Relaxed surfaces of ScCu3Al2 (P-3m1)

Miller indices refer to the conventional cell with roughly a = 4.3 Å, c = 5.3 Å. A slab's termination, or an adsorbate's site, needn't be the most stable one. Unless it was free, the lattice is the bulk crystal's, which may come from another functional.

A (0001) slab (12 Al, 18 Cu and 6 Sc atoms), relaxed in r2SCAN with the first 18 atoms held:
36
Lattice="4.1862 0 0 0 7.2507 0 0 0 31.9916" pbc="T T F"
Al 0 2.417 12.089
Al 2.093 6.042 12.089
Cu 0 0 13.147
Cu 2.093 3.625 13.147
Al 2.093 1.208 14.205
Al 0 4.834 14.205
Cu 0 2.417 14.621
Cu 2.093 6.042 14.621
Sc 0 0 15.996
Sc 2.093 3.625 15.996
Cu 2.093 1.208 17.37
Cu 0 4.834 17.37
Al 0 2.417 17.786
Al 2.093 6.042 17.786
Cu 0 0 18.844
Cu 2.093 3.625 18.844
Al 2.093 1.208 19.902
Al 0 4.834 19.902
Cu 0 0.009 7.834
Al 2.093 1.238 8.564
Al 0 4.818 8.623
Cu 2.093 6.052 8.643
Cu 0 2.41 8.79
Sc 2.093 3.643 10.196
Sc 0 7.233 10.279
Cu 2.093 1.211 11.615
Cu 0 4.83 11.64
Cu 0 2.414 20.377
Cu 2.093 6.046 20.351
Sc 2.093 3.643 21.713
Sc 0 7.233 21.795
Cu 2.093 1.215 23.202
Cu 0 4.824 23.348
Al 0 2.388 23.427
Al 2.093 6.058 23.368
Cu 2.093 3.616 24.157

A (10-13) slab (28 Al, 42 Cu and 14 Sc atoms), relaxed in r2SCAN with the first 30 atoms held:
84
Lattice="4.1862 0 0 0 24.5559 0 0 0 26.6757" pbc="T T F"
Al 0 8.738 11.191
Al 2.093 21.016 11.191
Sc 0 11.71 11.656
Sc 2.093 23.988 11.656
Al 2.093 2.404 12.12
Al 0 14.682 12.12
Cu 0 1.14 12.313
Cu 2.093 13.418 12.313
Cu 0 3.965 12.497
Cu 2.093 16.243 12.497
Cu 0 6.79 12.681
Cu 2.093 19.068 12.681
Al 2.093 5.527 12.873
Al 0 17.805 12.873
Sc 2.093 8.499 13.338
Sc 0 20.777 13.338
Al 2.093 11.471 13.803
Al 0 23.748 13.803
Cu 0 10.207 13.995
Cu 2.093 22.485 13.995
Cu 2.093 0.754 14.179
Cu 0 13.032 14.179
Cu 2.093 3.579 14.363
Cu 0 15.857 14.363
Al 0 2.315 14.555
Al 2.093 14.593 14.555
Sc 0 5.287 15.02
Sc 2.093 17.565 15.02
Al 0 8.259 15.485
Al 2.093 20.537 15.485
Cu 0 1.662 7.749
Al 2.093 3.104 8.051
Al 0 15.43 8.13
Cu 0 4.389 8.213
Sc 2.093 6.077 8.188
Sc 0 18.355 8.19
Cu 2.093 16.763 8.333
Cu 2.093 0.737 8.88
Cu 0 7.687 8.892
Cu 2.093 19.939 8.888
Al 2.093 8.999 8.953
Al 0 21.267 8.96
Cu 0 13.086 9.061
Cu 0 10.398 9.294
Cu 2.093 22.661 9.283
Al 0 24.11 9.347
Al 2.093 11.841 9.398
Sc 2.093 14.714 9.941
Sc 0 2.481 10.042
Al 0 5.677 10.406
Cu 2.093 4.344 10.467
Cu 0 16.654 10.493
Al 2.093 17.982 10.459
Cu 2.093 7.141 10.845
Cu 0 19.444 10.867
Cu 2.093 10.061 11.187
Cu 0 22.356 11.189
Cu 2.093 6.937 15.489
Cu 0 19.197 15.487
Cu 2.093 9.857 15.831
Cu 0 22.11 15.809
Cu 0 0.343 16.183
Cu 2.093 12.653 16.209
Al 2.093 23.571 16.217
Al 0 11.321 16.27
Sc 0 14.516 16.633
Sc 2.093 2.284 16.735
Al 2.093 5.156 17.278
Al 0 17.443 17.328
Cu 0 6.599 17.381
Cu 2.093 18.892 17.393
Cu 0 3.911 17.615
Al 2.093 7.999 17.723
Al 0 20.286 17.716
Cu 0 9.311 17.784
Cu 2.093 16.26 17.795
Cu 2.093 21.614 17.787
Cu 2.093 0.234 18.343
Al 0 1.567 18.546
Sc 2.093 10.921 18.488
Cu 0 12.609 18.463
Sc 0 23.198 18.485
Al 2.093 13.893 18.624
Cu 0 15.335 18.927
